Relaxed point defects in CoNi3Si4 (P21/m)

Each is one defect in a periodic cell, named by the atoms that it adds and removes. Nearby atoms may have rearranged, and its site needn't be the most stable one. Unless it was free, the lattice is the bulk crystal's, which may come from another functional.

One interstitial Be atom (BeCo12Ni36Si48), relaxed in r2SCAN with the lattice free:
97
Lattice="5.0786 0 11.2813 15.3062 0 11.274 5.0434 9.8765 22.5661" pbc="T T T"
Ni 2.595 0.895 6.686
Ni 5.145 0.832 7.367
Si 8.652 0.826 8.973
Co 5.063 2.422 9.548
Si 11.063 0.824 10.823
Si 5.981 0.832 10.875
Si 4.209 2.459 11.736
Si 9.323 2.477 11.733
Ni 12.781 0.806 12.338
Ni 7.679 0.826 12.362
Co 10.218 0.827 13.023
Co 15.342 0.82 13.03
Co 5.104 4.108 13.027
Si 6.664 2.478 13.607
Si 11.778 2.457 13.604
Si 8.559 0.823 14.524
Si 13.676 0.811 14.515
Si 8.562 4.124 14.519
Ni 10.147 2.459 15.167
Ni 5.022 5.765 15.198
Ni 7.589 2.48 15.817
Ni 12.703 2.455 15.813
Si 16.217 0.837 16.443
Si 11.103 4.099 16.447
Si 11.105 0.813 16.467
Si 5.991 4.122 16.471
Si 9.271 2.465 17.328
Si 14.385 2.471 17.324
Ni 12.774 0.834 18.006
Ni 12.788 4.04 17.963
Ni 7.66 4.101 18.009
Ni 15.301 0.878 18.651
Ni 10.187 4.057 18.655
Ni 5.123 7.406 18.655
Si 11.809 2.441 19.339
Si 16.922 2.494 19.335
Si 6.705 5.738 19.318
Si 18.804 0.824 20.208
Si 13.69 4.111 20.212
Si 8.616 4.109 20.258
Co 15.256 2.513 20.826
Co 10.167 5.816 20.824
Ni 12.695 2.469 21.5
Ni 17.809 2.466 21.497
Ni 7.593 5.758 21.497
Ni 12.688 5.784 21.478
Si 11.028 4.111 22.108
Si 16.174 4.103 22.152
Si 10.982 7.406 22.301
Si 9.269 5.747 23.038
Si 14.407 5.754 23.005
Ni 12.745 4.129 23.623
Ni 17.871 4.109 23.639
Ni 7.625 7.406 23.643
Ni 12.765 7.406 23.663
Co 15.306 4.115 24.315
Co 10.171 7.406 24.363
Si 11.735 5.753 24.917
Si 16.849 5.761 24.895
Si 6.622 9.051 24.902
Si 18.752 4.113 25.801
Si 8.497 7.406 25.832
Si 13.647 7.406 25.818
Ni 20.339 2.476 26.444
Ni 15.231 5.767 26.474
Ni 10.101 9.047 26.479
Ni 17.779 5.748 27.123
Ni 12.674 5.761 27.124
Ni 7.551 9.063 27.131
Ni 12.674 9.051 27.124
Si 11.075 7.406 27.755
Si 16.199 7.406 27.762
Si 14.34 5.741 28.659
Si 19.437 5.767 28.664
Si 9.209 9.045 28.672
Si 14.34 9.071 28.659
Ni 12.746 7.406 29.297
Ni 17.819 7.406 29.363
Ni 20.416 4.103 29.926
Ni 15.292 7.406 29.934
Si 16.852 5.562 30.501
Si 16.852 9.25 30.501
Si 11.784 9.074 30.599
Si 13.631 7.406 31.497
Be 16.759 7.406 31.547
Si 18.982 7.406 31.597
Co 20.358 5.684 32.094
Co 15.246 8.996 32.105
Co 10.13 9.128 32.102
Ni 17.766 9.028 32.759
Ni 12.671 9.054 32.779
Si 21.229 7.406 33.371
Si 14.348 9.065 34.32
Si 19.485 9.057 34.286
Co 20.377 7.406 35.577
Si 16.813 9.059 36.198
Ni 20.31 9.045 37.755
